Relaxed surfaces of YLuCo2C2 (Pmmm)

Miller indices refer to the conventional cell with roughly a = 3.6 Å, b = 3.6 Å, c = 13.6 Å. A slab's termination, or an adsorbate's site, needn't be the most stable one. Unless it was free, the lattice is the bulk crystal's, which may come from another functional.

A (012) slab (32 C, 32 Co, 16 Lu and 16 Y atoms), relaxed in r2SCAN:
96
Lattice="7.2385 0 0 0 15.3322 0 0 0 27.9254" pbc="T T F"
Co 1.272 8.103 8.165
Co 5.997 8.103 8.165
Y 3.634 4.974 8.44
Y 0.015 4.994 8.456
Lu 0.015 12.331 8.597
Lu 3.635 12.463 8.552
C 0.015 9.79 8.835
C 1.828 6.573 9.042
C 5.44 6.573 9.043
C 0.015 2.625 9.085
C 3.634 2.622 9.091
C 1.811 13.839 9.067
C 5.458 13.839 9.067
Co 1.824 2.701 9.168
Co 5.444 2.701 9.168
Co 1.838 10.088 9.177
Co 5.431 10.088 9.177
C 3.635 10.252 9.286
Y 0.015 0.161 9.76
Y 3.634 0.181 9.781
Lu 3.634 7.945 10.018
Lu 0.015 7.731 10.345
Co 1.866 5.604 10.649
Co 5.401 5.604 10.649
Co 1.787 13.076 10.739
Co 5.482 13.076 10.739
Y 0.015 3.201 11.503
Y 3.634 3.191 11.517
Lu 0.015 10.806 11.582
Lu 3.634 10.846 11.61
C 0.015 0.796 12.239
Co 1.823 0.785 12.236
C 3.634 0.782 12.243
Co 5.444 0.785 12.236
C 1.835 4.803 12.276
C 5.432 4.803 12.276
C 3.634 8.553 12.403
C 1.81 12.259 12.376
C 5.458 12.259 12.376
C 0.015 8.572 12.494
Co 1.833 8.595 12.461
Co 5.435 8.595 12.461
Lu 0.014 6.185 13.112
Lu 3.634 6.227 13.078
Y 0.015 13.813 13.18
Y 3.634 13.811 13.182
Co 1.813 4.002 13.915
Co 5.454 4.002 13.915
Co 1.813 11.352 13.948
Co 5.454 11.352 13.948
Y 0.014 1.542 14.684
Y 3.633 1.543 14.681
Lu 3.633 9.128 14.786
Lu 0.014 9.169 14.752
C 0.014 6.782 15.37
Co 1.832 6.759 15.403
Co 5.434 6.759 15.403
C 1.809 3.095 15.487
C 5.457 3.095 15.487
C 3.633 6.801 15.461
C 1.835 10.552 15.588
C 5.432 10.552 15.588
C 0.014 14.558 15.625
Co 1.823 14.57 15.628
C 3.633 14.572 15.621
Co 5.444 14.57 15.628
Lu 0.014 4.549 16.281
Lu 3.633 4.508 16.254
Y 3.633 12.163 16.347
Y 0.014 12.153 16.361
Co 1.785 2.278 17.125
Co 5.48 2.278 17.125
Co 1.866 9.75 17.215
Co 5.401 9.75 17.215
Lu 0.014 7.623 17.518
Lu 3.633 7.409 17.846
Y 0.013 15.194 18.103
Y 3.633 15.173 18.083
C 3.633 5.103 18.578
Co 1.836 5.266 18.687
Co 5.429 5.266 18.686
Co 1.823 12.653 18.696
Co 5.443 12.653 18.696
C 1.809 1.516 18.797
C 5.456 1.516 18.797
C 1.827 8.782 18.821
C 5.439 8.781 18.821
C 0.014 12.73 18.779
C 3.633 12.733 18.772
C 0.013 5.564 19.029
Lu 3.633 2.891 19.312
Lu 0.013 3.023 19.267
Y 0.014 10.361 19.408
Y 3.633 10.38 19.423
Co 1.27 7.252 19.699
Co 5.995 7.251 19.699

A (001) slab (16 C, 16 Co, 8 Lu and 8 Y atoms, net moment 0.9 μB), relaxed in r2SCAN with the first 20 atoms held:
48
Lattice="5.1165 0 0 0.0076 10.233 0 0 0 28.8189" pbc="T T F"
Co 2.558 0 12.899
C 1.28 1.279 12.876
Co 0.002 2.558 12.899
C 3.84 3.837 12.876
Co 2.562 5.116 12.899
C 1.284 6.396 12.876
Co 0.006 7.675 12.899
C 3.844 8.954 12.876
Lu 0 0 14.494
Lu 2.56 2.558 14.494
Lu 0.004 5.116 14.494
Lu 2.564 7.675 14.494
Co 2.558 0 16.141
C 3.838 1.279 16.141
Co 0.002 2.558 16.141
C 1.282 3.837 16.141
Co 2.562 5.116 16.141
C 3.842 6.396 16.141
Co 0.006 7.675 16.141
C 1.286 8.954 16.141
Y 0.07 0.068 7.797
Y 2.373 7.378 7.856
Co 5.005 7.75 9.315
C 1.285 8.938 9.304
Co 2.67 10.132 9.289
C 3.923 1.204 9.38
C 3.766 6.445 9.443
Co 0.075 2.546 9.477
C 1.311 3.852 9.465
Co 2.504 5.146 9.621
Y 2.58 2.5 11.037
Y 0.004 5.165 11.045
Y 2.538 7.709 11.168
Y 0.026 10.197 11.155
Lu 2.588 2.593 17.742
Lu 5.096 5.085 17.74
Lu 0.026 0.06 17.863
Lu 2.54 7.615 17.866
Co 2.629 0.029 19.179
Co 5.05 7.656 19.163
C 3.844 8.957 19.3
C 1.367 1.343 19.385
C 1.187 6.343 19.386
Co 0.106 2.641 19.468
C 3.834 3.843 19.489
Co 2.443 5.038 19.496
Y 2.666 2.414 20.982
Y 4.963 5.318 20.975

A (102) slab (32 C, 32 Co, 16 Lu and 16 Y atoms), relaxed in r2SCAN:
96
Lattice="7.2331 0 0 0 15.3348 0 0 0 28.0627" pbc="T T F"
Co 5.425 7.473 8.06
Co 1.808 15.173 8.115
Y 3.637 12.072 8.566
Y 7.213 12.072 8.566
Lu 0.047 4.459 8.655
Lu 3.57 4.459 8.655
C 5.425 5.986 9.085
Co 5.425 9.556 9.118
C 1.808 13.655 9.106
Co 1.808 2.077 9.178
C 1.808 5.857 9.2
C 0.015 9.694 9.203
C 3.602 9.694 9.203
C 5.425 13.494 9.216
C 3.622 2.18 9.273
C 7.227 2.18 9.273
Co 5.425 2.346 9.449
Co 1.808 9.827 9.365
Lu 0.103 7.412 10.031
Lu 3.514 7.412 10.031
Y 3.694 15.127 10.089
Y 7.156 15.127 10.089
Co 5.425 5.066 10.748
Co 1.808 12.757 10.738
Co 1.808 5.104 10.89
Co 5.425 12.702 10.862
Lu 0.014 2.777 11.661
Lu 3.603 2.777 11.661
Y 0 10.371 11.654
Y 3.617 10.371 11.654
C 5.425 4.278 12.369
Co 1.808 7.944 12.389
Co 5.425 7.949 12.364
C 3.62 7.962 12.385
C 7.229 7.962 12.385
C 1.808 11.96 12.373
Co 1.808 0.524 12.505
C 3.618 0.504 12.495
Co 5.425 0.54 12.512
C 7.232 0.504 12.495
C 1.808 4.236 12.487
C 5.425 11.893 12.492
Lu 3.621 5.696 13.214
Lu 7.228 5.696 13.214
Y 0 13.447 13.256
Y 3.617 13.447 13.256
Co 5.425 3.425 13.985
Co 1.808 11.088 13.973
Co 1.808 3.375 14.074
Co 5.425 11.047 14.086
Lu 0.005 1.104 14.845
Lu 3.612 1.104 14.845
Y 0 8.688 14.803
Y 3.616 8.688 14.803
Co 1.808 6.261 15.547
C 5.425 2.564 15.571
C 0.001 6.296 15.564
C 3.616 6.296 15.564
Co 5.425 6.276 15.554
C 1.808 10.242 15.567
C 1.808 2.523 15.689
C 5.425 10.175 15.686
C 0.004 14.173 15.673
Co 1.808 14.186 15.695
C 3.613 14.173 15.673
Co 5.425 14.191 15.67
Lu 3.63 4.023 16.398
Lu 7.22 4.023 16.398
Y 0.001 11.764 16.405
Y 3.616 11.764 16.405
Co 5.425 1.697 17.168
Co 1.808 9.433 17.197
Co 1.808 1.735 17.311
Co 5.425 9.378 17.321
Y 0.077 7.008 17.969
Y 3.539 7.008 17.969
Lu 3.719 14.723 18.028
Lu 7.131 14.723 18.028
Co 1.808 4.455 18.609
Co 5.425 12.308 18.694
C 0.006 4.62 18.786
C 3.611 4.62 18.786
C 1.808 8.641 18.843
C 5.425 0.943 18.858
Co 5.425 4.724 18.881
C 3.632 12.441 18.856
C 7.218 12.441 18.856
Co 1.808 12.579 18.941
C 1.808 0.815 18.973
C 5.425 8.48 18.953
Lu 3.663 2.341 19.404
Lu 7.187 2.341 19.404
Y 0.02 10.063 19.492
Y 3.597 10.063 19.492
Co 5.425 6.962 19.944
Co 1.808 14.662 19.998

A (013) slab (32 C, 32 Co, 16 Lu and 16 Y atoms), relaxed in r2SCAN with the first 36 atoms held:
96
Lattice="7.2385 0 0 3.6193 17.3342 0 0 0 26.4243" pbc="T T F"
Y 3.619 0.913 11.416
Y 7.239 0.913 11.416
Co 5.429 15.723 11.709
Co 9.048 15.723 11.709
C 1.81 7.252 11.866
C 5.429 7.252 11.866
Lu 3.619 13.348 12.121
Lu 7.239 13.348 12.121
C 3.619 10.931 12.5
Co 5.429 10.931 12.5
C 7.239 10.931 12.5
Co 9.048 10.931 12.5
Lu 3.619 8.514 12.879
Lu 7.239 8.514 12.879
C 5.429 14.609 13.133
C 9.048 14.609 13.133
Co 1.81 6.139 13.291
Co 5.429 6.139 13.291
Y 3.619 3.614 13.584
Y 7.239 3.614 13.584
Co 1.81 1.132 13.91
C 3.619 1.132 13.91
Co 5.429 1.132 13.91
C 7.239 1.132 13.91
Y 3.619 15.983 14.236
Y 7.239 15.983 14.236
Co 5.429 13.459 14.529
Co 9.048 13.459 14.529
C 1.81 4.989 14.687
C 5.429 4.989 14.687
Lu 3.619 11.084 14.941
Lu 7.239 11.084 14.941
Co 1.81 8.667 15.32
C 3.619 8.667 15.32
Co 5.429 8.667 15.32
C 7.239 8.667 15.32
Y 3.619 8.073 8.086
Y 7.238 8.073 8.086
Co 5.429 11.19 8.178
Co 9.048 11.19 8.178
C 3.619 5.663 8.324
C 7.238 5.663 8.324
Co 1.809 5.688 8.423
Co 5.429 5.688 8.423
Y 3.619 3.246 8.595
Y 7.239 3.246 8.595
C 5.429 9.514 8.924
C 9.048 9.514 8.924
Co 1.81 0.742 8.972
Co 5.429 0.741 8.972
Lu 3.62 15.485 9.401
Lu 7.239 15.485 9.401
C 3.619 13.094 9.633
C 7.239 13.094 9.633
Co 5.429 13.059 9.659
Co 9.048 13.059 9.659
Lu 3.619 10.697 10.169
Lu 7.238 10.697 10.169
C 5.429 16.797 10.226
C 9.048 16.797 10.226
Co 1.809 8.347 10.405
Co 5.429 8.347 10.405
Y 3.619 5.847 10.811
Y 7.238 5.847 10.811
Co 1.81 3.316 10.97
Co 5.429 3.316 10.97
C 3.619 3.359 11.041
C 7.238 3.359 11.041
Lu 3.619 6.271 15.662
Lu 7.238 6.271 15.662
C 5.429 12.353 15.952
C 9.048 12.353 15.952
Co 1.81 3.851 16.107
Co 5.429 3.851 16.106
Y 3.619 1.24 16.492
Y 7.239 1.24 16.492
Co 5.429 15.982 16.619
Co 9.048 15.982 16.619
C 3.619 16.052 16.719
C 7.239 16.052 16.719
Y 3.619 13.606 17.042
Y 7.239 13.606 17.042
Co 5.429 11.092 17.233
Co 9.048 11.092 17.233
C 1.81 2.68 17.526
C 5.429 2.68 17.526
Lu 3.619 8.801 17.844
Lu 7.239 8.801 17.844
Co 1.81 6.307 17.982
Co 5.429 6.307 17.982
C 3.619 6.343 18.08
C 7.239 6.343 18.08
Lu 3.619 3.989 18.307
Lu 7.238 3.989 18.307
C 5.43 9.988 18.491
C 9.049 9.988 18.491
